Relaxed structures: Ca3InO

In Ca3InO, one Ca atom in 21 was replaced by Cd or Hf. All runs used one cell of 35 atoms, in which the atoms and the lattice relaxed.

Cd substituting for Ca in Ca3InO (Pm-3m), 1 in 21, relaxed in r2SCAN:
35
Lattice="5.0591 -4.7449 -4.7608 -5.0564 0.0027 -9.5216 0.0004 9.4929 -4.7636" pbc="T T T"
Ca -0.001 2.339 -16.654
In 0 4.795 -14.333
Ca -2.517 7.13 -14.307
In -0.001 -4.686 -14.217
In 0.005 -0.042 -14.235
Cd 0.002 -2.37 -11.902
Ca -2.497 -0.022 -11.887
O -2.506 2.381 -11.911
Ca 0.005 2.415 -11.914
O 2.502 2.395 -11.902
Ca -2.527 4.749 -11.904
Ca 2.524 4.784 -11.899
O -2.549 7.117 -11.897
Ca 2.523 -2.381 -9.577
In 0.006 -0.054 -9.587
Ca -2.537 2.368 -9.501
Ca 2.531 2.375 -9.523
In 0.003 4.764 -9.546
Ca -2.517 7.135 -9.524
Ca -2.558 0.027 -7.157
O -2.22 2.359 -7.166
Ca 0.053 2.363 -7.16
Ca -2.543 4.704 -7.155
Ca 0.001 -2.359 -7.129
O 2.53 -2.371 -7.142
Ca 2.538 -0.034 -7.148
O 2.559 2.355 -7.145
Ca 2.545 4.791 -7.131
Ca -0.051 7.132 -7.126
O 2.222 7.136 -7.12
In 0.001 0.001 -4.761
Ca 2.519 2.36 -4.762
Ca 2.537 -2.362 -4.707
In 0 4.732 -4.74
Ca 0.001 2.362 -2.394

Cd substituting for Ca in Ca3InO (Pm-3m), 1 in 21, relaxed in PBEsol:
35
Lattice="5.0034 -4.7072 -4.7246 -5.0008 0.0023 -9.4488 0.0005 9.417 -4.7268" pbc="T T T"
Ca 0.001 2.317 -16.529
In 0 4.757 -14.222
Ca -2.485 7.073 -14.198
In -0.001 -4.651 -14.113
In 0.005 -0.043 -14.128
Cd 0.002 -2.351 -11.811
Ca -2.464 -0.024 -11.797
Ca 2.481 -0.043 -11.824
O -2.479 2.361 -11.82
Ca 0.004 2.397 -11.821
O 2.47 2.376 -11.811
Ca -2.499 4.711 -11.813
Ca 2.494 4.746 -11.808
O -2.52 7.06 -11.806
Ca 2.491 -2.362 -9.504
In 0.005 -0.052 -9.51
Ca 2.503 2.356 -9.45
In 0.002 4.726 -9.47
Ca -2.492 7.077 -9.451
Ca -2.514 2.348 -9.427
O 2.502 -2.353 -7.087
Ca -0.001 -2.339 -7.07
Ca -2.536 0.028 -7.101
Ca 2.511 -0.034 -7.093
O -2.194 2.34 -7.11
Ca 0.058 2.344 -7.104
O 2.536 2.336 -7.09
Ca 2.524 4.755 -7.076
Ca -0.056 7.075 -7.072
O 2.196 7.079 -7.066
Ca 2.514 -2.343 -4.671
In 0.001 0.001 -4.725
Ca 2.494 2.342 -4.726
In 0 4.693 -4.706
Ca 0.003 2.341 -2.38

Cd substituting for Ca in Ca3InO (Pm-3m), 1 in 21, relaxed in HSE06:
35
Lattice="5.1388 -4.7365 -4.7585 -5.1352 0.0043 -9.5176 0.0012 9.4792 -4.7636" pbc="T T T"
Ca -0.004 2.336 -16.638
In 0 4.804 -14.348
Ca -2.577 7.121 -14.298
In -0.003 -4.656 -14.184
In 0.007 -0.053 -14.211
Cd 0.003 -2.364 -11.897
Ca -2.553 -0.017 -11.88
O -2.538 2.38 -11.908
Ca 0.011 2.415 -11.921
O 2.551 2.398 -11.898
Ca -2.566 4.744 -11.9
Ca 2.566 4.782 -11.894
O -2.593 7.108 -11.892
Ca 2.585 -2.376 -9.576
In 0.009 -0.072 -9.611
In 0.005 4.764 -9.553
Ca -2.554 2.367 -9.502
Ca 2.571 2.373 -9.52
Ca -2.549 7.128 -9.523
Ca -2.58 0.025 -7.157
O -2.225 2.354 -7.17
Ca 0.049 2.353 -7.166
Ca -2.558 4.7 -7.156
Ca 0.007 -2.355 -7.138
O 2.571 -2.366 -7.139
Ca 2.576 -0.035 -7.147
O 2.592 2.349 -7.142
Ca 2.561 4.784 -7.126
Ca -0.046 7.131 -7.116
O 2.228 7.129 -7.113
In 0.001 0.002 -4.759
Ca 2.552 2.355 -4.76
Ca 2.556 -2.356 -4.702
In -0.001 4.719 -4.729
Ca -0.004 2.36 -2.381

Hf substituting for Ca in Ca3InO (Pm-3m), 1 in 21, relaxed in r2SCAN:
35
Lattice="4.9015 -4.8036 -4.817 -4.9004 -0.0001 -9.6329 -0.0007 9.6055 -4.816" pbc="T T T"
Ca 0.002 2.345 -16.845
Ca -2.445 2.398 -14.451
In -0.002 4.872 -14.526
In 0.011 -4.744 -14.386
In 0.003 -0.071 -14.373
Ca -2.412 7.198 -14.429
Ca -0.001 2.456 -12.054
O -2.108 -2.396 -12.039
Hf 0.001 -2.402 -12.041
Ca -2.4 0.025 -12.043
Ca 2.405 0.017 -12.04
O -2.437 2.409 -12.046
O 2.447 2.419 -12.039
Ca -2.45 4.802 -12.041
Ca 2.436 4.821 -12.039
O -2.463 7.196 -12.036
Ca -0.005 7.214 -12.006
In -0.01 -0.06 -9.697
Ca -2.488 2.406 -9.653
Ca 2.413 -2.403 -9.621
Ca 2.451 2.401 -9.633
In -0.002 4.801 -9.603
Ca -2.456 7.207 -9.631
O 2.451 -2.402 -7.225
Ca -2.501 -0.025 -7.223
Ca 2.465 -0.02 -7.227
O -2.792 2.396 -7.227
Ca 0.072 2.374 -7.243
O 2.454 2.383 -7.227
Ca 2.497 4.785 -7.226
Ca -0.072 7.231 -7.206
Ca 2.488 -2.401 -4.829
In 0 0 -4.817
In 0.001 4.804 -4.846
Ca 0.005 2.391 -2.443

Hf substituting for Ca in Ca3InO (Pm-3m), 1 in 21, relaxed in PBEsol:
35
Lattice="4.8197 -4.7808 -4.7914 -4.8189 -0.0006 -9.5815 0 9.5604 -4.7902" pbc="T T T"
Ca 0 2.337 -16.754
In -0.001 4.851 -14.451
Ca -2.376 7.165 -14.351
In 0.011 -4.715 -14.303
In 0.003 -0.073 -14.293
O -2.105 -2.385 -11.974
Hf 0.001 -2.391 -11.977
Ca -2.365 0.026 -11.979
Ca 2.372 0.019 -11.975
O -2.398 2.398 -11.983
Ca 0.001 2.441 -11.991
O 2.412 2.408 -11.975
Ca -2.409 4.78 -11.977
Ca 2.402 4.796 -11.974
O -2.42 7.161 -11.97
Ca -0.003 7.176 -11.945
In -0.01 -0.067 -9.651
Ca 2.378 -2.392 -9.569
Ca -2.442 2.395 -9.603
Ca 2.41 2.389 -9.582
In -0.001 4.776 -9.554
Ca -2.409 7.172 -9.578
O 2.41 -2.391 -7.187
Ca -2.453 -0.027 -7.184
Ca 2.419 -0.018 -7.19
O -2.714 2.384 -7.189
Ca 0.046 2.365 -7.205
O 2.408 2.371 -7.189
Ca 2.448 4.76 -7.188
Ca -0.046 7.195 -7.167
Ca 2.442 -2.39 -4.804
In 0 0 -4.791
Ca 2.41 2.388 -4.794
In 0.002 4.784 -4.818
Ca 0.004 2.384 -2.427

Hf substituting for Ca in Ca3InO (Pm-3m), 1 in 21, relaxed in HSE06:
35
Lattice="5.0294 -4.7764 -4.7991 -5.0266 0 -9.5954 -0.0012 9.5496 -4.7971" pbc="T T T"
Ca 0.006 2.322 -16.78
In -0.002 4.851 -14.474
Ca -2.49 2.382 -14.389
Ca -2.469 7.158 -14.378
In 0.013 -4.724 -14.336
In 0.005 -0.078 -14.313
O -2.092 -2.383 -11.995
Hf 0.002 -2.389 -11.995
Ca -2.449 0.018 -11.994
Ca 2.451 0.007 -11.997
O -2.491 2.392 -11.995
Ca -0.003 2.45 -12.008
O 2.497 2.403 -11.993
Ca -2.513 4.774 -11.994
Ca 2.482 4.799 -11.995
O -2.536 7.157 -11.993
In -0.009 -0.053 -9.655
Ca 2.469 -2.389 -9.588
Ca -2.557 2.391 -9.61
Ca 2.515 2.386 -9.596
In -0.004 4.78 -9.558
Ca -2.537 7.167 -9.6
Ca -0.009 -2.364 -7.159
O 2.515 -2.389 -7.198
Ca -2.576 -0.018 -7.198
Ca 2.547 -0.027 -7.197
O -2.933 2.383 -7.197
Ca 0.141 2.354 -7.218
O 2.532 2.369 -7.199
Ca 2.579 4.766 -7.195
Ca -0.141 7.195 -7.175
Ca 2.562 -2.388 -4.807
In 0.001 0 -4.798
In 0.004 4.768 -4.835
Ca 0.01 2.364 -2.437
